Relaxed structures: VRh4Pt4

Films of VRh4Pt4 with (110) faces were cut to different thicknesses. Each has the bulk's composition, and bare surfaces. Indices refer to the conventional cell of the ordered crystal (I4/mmm). The in-plane lattice was held at the bulk's, and all atoms relaxed.

VRh4Pt4 (I4/mmm), relaxed in PBEsol:
{"group": "I4/mmm", "cell": {"a": 8.143, "c": 3.806}, "sites": [["Pt", "8i", 0, 0.3252, 0], ["Rh", "8h", 0.1597, 0.1597, 0.5], ["V", "2a", 0, 0, 0]]}

The (110) surface of VRh4Pt4 (I4/mmm), 5.8 Å film, relaxed in r2SCAN:
9
Lattice="3.821 0 0 -1.9105 5.7951 0 0 0 16.7453" pbc="T T F"
Rh 0 0 6.572
Pt 1.911 1.912 6.553
Pt 0 3.884 6.553
V 1.911 0 8.373
Rh 0 1.837 8.373
Rh 1.911 3.958 8.373
Rh 0 0 10.173
Pt 1.911 1.912 10.193
Pt 0 3.884 10.193

The (110) surface of VRh4Pt4 (I4/mmm), 5.8 Å film, relaxed in PBEsol:
9
Lattice="3.8059 0 0 -1.9029 5.7579 0 0 0 16.7453" pbc="T T F"
Rh 0 0 6.583
Pt 1.903 1.897 6.561
Pt 0 3.861 6.561
V 1.903 0 8.373
Rh 0 1.837 8.373
Rh 1.903 3.921 8.373
Rh 0 0 10.162
Pt 1.903 1.897 10.184
Pt 0 3.861 10.184

The (110) surface of VRh4Pt4 (I4/mmm), 11.5 Å film, relaxed in r2SCAN:
18
Lattice="3.821 0 0 -1.9105 5.7951 0 0 0 22.5033" pbc="T T F"
Rh 0 0 6.549
Pt 1.911 1.917 6.53
Pt 0 3.879 6.53
V 1.911 0 8.291
Rh 0 1.839 8.365
Rh 1.911 3.956 8.365
Rh 0 0 10.195
Pt 1.911 1.881 10.241
Pt 0 3.915 10.241
Rh 1.911 0 12.308
Pt 0 1.881 12.262
Pt 1.911 3.915 12.262
Rh 1.911 1.839 14.139
Rh 0 3.956 14.139
V 0 0 14.212
Rh 1.911 0 15.954
Pt 0 1.917 15.973
Pt 1.911 3.879 15.973

The (110) surface of VRh4Pt4 (I4/mmm), 11.5 Å film, relaxed in PBEsol:
18
Lattice="3.8059 0 0 -1.9029 5.7579 0 0 0 22.5033" pbc="T T F"
Rh 0 0 6.578
Pt 1.903 1.902 6.559
Pt 0 3.856 6.559
V 1.903 0 8.317
Rh 0 1.838 8.382
Rh 1.903 3.92 8.382
Rh 0 0 10.209
Pt 1.903 1.87 10.249
Pt 0 3.888 10.249
Rh 1.903 0 12.294
Pt 0 1.87 12.255
Pt 1.903 3.888 12.255
Rh 1.903 1.838 14.122
Rh 0 3.92 14.122
V 0 0 14.187
Rh 1.903 0 15.925
Pt 0 1.902 15.944
Pt 1.903 3.856 15.944

The (110) surface of VRh4Pt4 (I4/mmm), 17.3 Å film, relaxed in r2SCAN:
27
Lattice="3.821 0 0 -1.9105 5.7951 0 0 0 28.2612" pbc="T T F"
Rh 0 0 6.532
Pt 1.911 1.915 6.511
Pt 0 3.88 6.511
V 1.911 0 8.266
Rh 0 1.842 8.347
Rh 1.911 3.953 8.347
Rh 0 0 10.176
Pt 1.911 1.877 10.222
Pt 0 3.918 10.222
Pt 0 1.883 12.243
Pt 1.911 3.912 12.243
Rh 1.911 0 12.296
V 0 0 14.131
Rh 1.911 1.843 14.131
Rh 0 3.953 14.131
Rh 1.911 0 15.966
Pt 0 1.883 16.018
Pt 1.911 3.912 16.018
Pt 1.911 1.877 18.039
Pt 0 3.918 18.039
Rh 0 0 18.086
Rh 0 1.842 19.914
Rh 1.911 3.953 19.914
V 1.911 0 19.996
Rh 0 0 21.73
Pt 1.911 1.915 21.75
Pt 0 3.88 21.75

The (110) surface of VRh4Pt4 (I4/mmm), 17.3 Å film, relaxed in PBEsol:
27
Lattice="3.8059 0 0 -1.9029 5.7579 0 0 0 28.2612" pbc="T T F"
Rh 0 0 6.579
Pt 1.903 1.9 6.56
Pt 0 3.857 6.56
V 1.903 0 8.313
Rh 0 1.84 8.383
Rh 1.903 3.918 8.383
Rh 0 0 10.209
Pt 1.903 1.867 10.248
Pt 0 3.891 10.248
Rh 1.903 0 12.298
Pt 0 1.872 12.255
Pt 1.903 3.885 12.255
V 0 0 14.131
Rh 1.903 1.839 14.131
Rh 0 3.919 14.131
Rh 1.903 0 15.963
Pt 0 1.872 16.007
Pt 1.903 3.885 16.007
Pt 1.903 1.867 18.013
Pt 0 3.891 18.013
Rh 0 0 18.052
V 1.903 0 19.949
Rh 0 1.84 19.878
Rh 1.903 3.918 19.878
Rh 0 0 21.682
Pt 1.903 1.9 21.702
Pt 0 3.857 21.702
